Relaxed surfaces of Sr3Ta2Hf2N8 (C2/m)

Miller indices refer to the conventional cell with roughly a = 11.3 Å, b = 6.5 Å, c = 7.1 Å, beta = 122.2°. A slab's termination, or an adsorbate's site, needn't be the most stable one. Unless it was free, the lattice is the bulk crystal's, which may come from another functional.

A (11-1) slab (6 Hf, 24 N, 9 Sr and 6 Ta atoms), relaxed in r2SCAN with the first 15 atoms held:
45
Lattice="6.4603 0 0 0.006 7.0182 0 0 0 27.6918" pbc="T T F"
N 4.787 2.063 12.434
N 1.688 2.101 12.49
Sr 3.23 0 12.658
Hf 0.003 3.509 12.658
Ta 3.233 3.509 12.658
N 4.778 4.917 12.825
N 1.68 4.956 12.881
N 3.194 3.53 14.792
N 0.06 3.52 14.872
Sr 1.631 1.473 15.025
Sr 4.861 1.473 15.025
Ta 1.634 4.983 15.025
Hf 4.864 4.983 15.025
N 3.208 6.445 15.177
N 0.074 6.435 15.258
Sr 0.019 4.023 7.46
N 4.921 6.307 7.748
N 1.497 6.207 7.939
Hf 3.194 0.535 8.008
Ta 0.011 0.492 8.127
N 1.498 1.988 8.088
N 4.86 2.078 8.245
N 3.25 0.584 10.1
N 6.395 0.582 10.09
Hf 1.604 2.126 10.227
Ta 4.819 2.126 10.184
Sr 4.814 5.505 10.174
Sr 1.563 5.557 10.305
N 6.408 3.526 10.45
N 3.251 3.521 10.556
N 1.57 5.046 17.27
N 4.952 5.089 17.303
Sr 0.023 3.021 17.369
Ta 0.065 6.389 17.397
Hf 3.266 6.421 17.405
N 1.556 0.896 17.556
N 4.878 0.965 17.58
Ta 4.807 1.135 19.503
Hf 1.623 1.035 19.57
N 0.036 6.514 19.567
N 3.306 6.556 19.589
N 6.412 2.417 19.802
N 3.328 2.383 19.929
Sr 1.714 4.508 19.879
Sr 4.864 4.581 19.946

A (001) slab (8 Hf, 32 N, 12 Sr and 8 Ta atoms), relaxed in r2SCAN with the first 22 atoms held:
60
Lattice="6.4285 0 0 0 11.2078 0 0 0 27.3164" pbc="T T F"
N 1.601 2.854 11.789
N 4.828 2.854 11.789
N 0 5.509 11.786
N 3.214 5.541 11.84
N 1.614 8.458 11.789
N 4.815 8.458 11.789
N 0 11.145 11.84
N 3.214 11.113 11.786
Sr 0 1.85 13.658
Sr 1.607 4.652 13.658
Sr 4.821 4.652 13.658
Sr 3.214 7.454 13.658
Sr 1.607 10.256 13.658
Sr 4.821 10.256 13.658
N 1.601 0.847 15.527
N 4.828 0.847 15.527
N 0 3.763 15.476
N 3.214 3.796 15.53
N 1.614 6.45 15.527
N 4.815 6.45 15.527
N 0 9.4 15.53
N 3.214 9.367 15.476
Sr 2.775 0.063 7.937
Sr 5.021 2.96 7.939
Sr 4.948 8.248 7.95
N 4.57 10.245 9.345
N 3.262 1.919 9.492
N 6.412 1.932 9.581
N 1.641 4.595 9.637
N 4.812 4.582 9.593
N 3.309 7.534 9.566
N 0.002 7.565 9.622
N 1.542 10.253 9.613
Hf 1.667 6.516 10.471
Ta 3.329 9.348 10.647
Hf 1.57 0.984 10.725
Hf 4.806 0.966 10.689
Ta 0.116 3.793 10.66
Ta 3.262 3.754 10.654
Hf 4.874 6.516 10.723
Ta 0.2 9.261 10.732
Ta 3.414 0.044 16.584
Hf 1.66 2.789 16.594
Hf 1.592 8.339 16.628
Hf 4.784 8.321 16.591
Ta 3.33 5.512 16.657
Ta 0.047 5.551 16.663
Ta 0.115 11.164 16.669
Hf 4.881 2.789 16.845
N 3.216 1.74 17.694
N 1.598 4.722 17.724
N 4.855 4.71 17.68
N 3.198 7.372 17.736
N 4.756 10.259 17.703
N 0.095 1.771 17.751
N 0.048 7.386 17.824
N 1.356 10.268 17.971
Sr 1.733 1.057 19.366
Sr 1.807 6.345 19.378
Sr 5.99 9.242 19.38

A (100) slab (6 Hf, 24 N, 9 Sr and 6 Ta atoms), relaxed in r2SCAN with the first 15 atoms held:
45
Lattice="6.4285 0 0 0 7.0419 0 0 0 27.6742" pbc="T T F"
N 3.214 3.534 12.442
N 0 3.505 12.498
Sr 1.607 1.493 12.715
Sr 4.821 1.493 12.715
Hf 1.607 5.014 12.715
Hf 4.821 5.014 12.715
N 3.214 6.523 12.932
N 0 6.495 12.989
N 1.601 5.104 14.939
N 4.828 5.104 14.939
Sr 0 2.987 15.086
Ta 0 6.508 15.086
Ta 3.214 6.508 15.086
N 1.601 0.87 15.233
N 4.828 0.87 15.233
N 0 0.554 7.721
Sr 1.566 5.477 7.81
Sr 4.863 5.477 7.81
N 3.214 0.456 7.995
Hf 1.594 1.862 8.178
Hf 4.835 1.862 8.178
N 3.214 3.457 8.182
N 0 3.486 8.283
N 1.641 2.081 10.225
N 4.787 2.081 10.225
Ta 3.214 3.525 10.334
Ta 0 3.61 10.292
Sr 3.214 6.967 10.375
N 1.616 4.909 10.451
N 4.813 4.909 10.451
N 0 6.517 17.189
N 3.214 6.491 17.243
Hf 1.605 0.869 17.501
Hf 4.823 0.869 17.501
Sr 1.624 4.531 17.49
Sr 4.805 4.531 17.49
N 0 2.494 17.682
N 3.214 2.465 17.689
N 1.651 1.024 19.631
N 4.777 1.024 19.631
Ta 3.214 2.481 19.608
Ta 0 2.529 19.652
N 1.615 3.746 19.909
N 4.814 3.746 19.909
Sr 3.214 6.09 20.304
